Relaxed structures from a DFT study of AlH2F adsorbed on Al/Co-terminated CoAl(110)

They can include metastable forms and reference structures, such as a clean host or a free molecule. Learned potentials proposed many of the starting structures, and made any amorphous part.

A slab (Al33Co32FH2), relaxed in rev-vdW-DF2 with the first 32 atoms held:
68
Lattice="9.8332 0 0 -3.2777 9.2708 0 0 0 22.5" pbc="T T F"
Al 0 0 6
Co 2.458 0 6
Al 4.917 0 6
Co 7.375 0 6
Co -0.819 2.318 6
Al 1.639 2.318 6
Co 4.097 2.318 6
Al 6.555 2.318 6
Al -1.639 4.635 6
Co 0.819 4.635 6
Al 3.278 4.635 6
Co 5.736 4.635 6
Co -2.458 6.953 6
Al 0 6.953 6
Co 2.458 6.953 6
Al 4.917 6.953 6
Co 0.819 1.159 8.007
Al 3.278 1.159 8.007
Co 5.736 1.159 8.007
Al 8.194 1.159 8.007
Al 0 3.477 8.007
Co 2.458 3.477 8.007
Al 4.917 3.477 8.007
Co 7.375 3.477 8.007
Co -0.819 5.794 8.007
Al 1.639 5.794 8.007
Co 4.097 5.794 8.007
Al 6.555 5.794 8.007
Al -1.639 8.112 8.007
Co 0.819 8.112 8.007
Al 3.278 8.112 8.007
Co 5.736 8.112 8.007
Al 0 0 10.006
Al 4.917 0 10.026
Co 7.371 0.006 9.996
Al 1.647 2.312 10.009
Co 4.105 2.316 9.996
Al 6.551 2.311 10.027
Co 8.993 2.328 10.008
Al -1.639 4.635 10.036
Al 3.278 4.635 10.006
Co 5.753 4.62 10.008
Co 0.803 4.651 10.008
Co -2.438 6.942 10.008
Al 0.005 6.96 10.027
Co 2.451 6.955 9.996
Al 4.909 6.959 10.009
Co -0.815 9.264 9.996
Co 0.828 1.136 11.928
Co 2.483 3.476 11.928
Co 4.074 5.794 11.927
Co 5.728 8.134 11.928
Co 5.734 1.155 11.955
Al 0.07 3.427 12.041
Al 6.486 5.843 12.042
Co 0.822 8.115 11.955
Al 8.218 1.148 12.122
Al 3.273 1.162 12.145
Al 4.899 3.495 12.122
Co 7.363 3.458 12.083
Co -0.806 5.812 12.083
Al 1.657 5.775 12.122
Al -1.662 8.122 12.122
Al 3.283 8.108 12.145
H 7.053 3.03 13.522
H -0.509 6.249 13.522
Al -1.635 4.633 13.894
F -1.633 4.631 15.55

A slab (Al33Co32FH2), relaxed in rev-vdW-DF2 with the first 32 atoms held:
68
Lattice="9.8332 0 0 -3.2777 9.2708 0 0 0 22.5" pbc="T T F"
Al 0 0 6
Co 2.458 0 6
Al 4.917 0 6
Co 7.375 0 6
Co -0.819 2.318 6
Al 1.639 2.318 6
Co 4.097 2.318 6
Al 6.555 2.318 6
Al -1.639 4.635 6
Co 0.819 4.635 6
Al 3.278 4.635 6
Co 5.736 4.635 6
Co -2.458 6.953 6
Al 0 6.953 6
Co 2.458 6.953 6
Al 4.917 6.953 6
Co 0.819 1.159 8.007
Al 3.278 1.159 8.007
Co 5.736 1.159 8.007
Al 8.194 1.159 8.007
Al 0 3.477 8.007
Co 2.458 3.477 8.007
Al 4.917 3.477 8.007
Co 7.375 3.477 8.007
Co -0.819 5.794 8.007
Al 1.639 5.794 8.007
Co 4.097 5.794 8.007
Al 6.555 5.794 8.007
Al -1.639 8.112 8.007
Co 0.819 8.112 8.007
Al 3.278 8.112 8.007
Co 5.736 8.112 8.007
Co 2.443 0.011 10.002
Co 7.38 0.008 10.018
Al 1.638 2.321 10.027
Co 4.089 2.321 9.993
Al 6.551 2.322 10.019
Co 9.018 2.297 10.033
Al -1.633 4.638 9.996
Co 0.828 4.63 9.997
Al 3.284 4.639 10.02
Co 5.736 4.642 9.995
Al 0.007 6.949 10.013
Co 7.375 6.949 9.985
Co 2.464 6.952 10
Al 4.916 6.954 10.017
Al 1.638 9.266 9.996
Al 6.55 9.269 10.036
Co 5.691 1.14 11.912
Co 2.475 3.488 11.94
Co 7.382 3.528 11.91
Co -0.813 5.766 11.929
Co 4.111 5.802 11.949
Co 0.844 8.119 11.924
Co 5.757 8.122 11.968
Al 3.274 1.142 12.127
Co 0.844 1.153 12.051
Al 0 3.469 12.115
Al 4.935 3.476 12.129
Al 1.642 5.804 12.14
Al -1.602 8.066 12.065
Al 6.56 5.827 12.172
Al 3.302 8.112 12.157
Al 8.098 1.213 12.276
H 1.035 1.501 13.532
Al 6.466 9.248 14.015
F 8.294 1.063 14.199
H -2.833 8.784 15.431
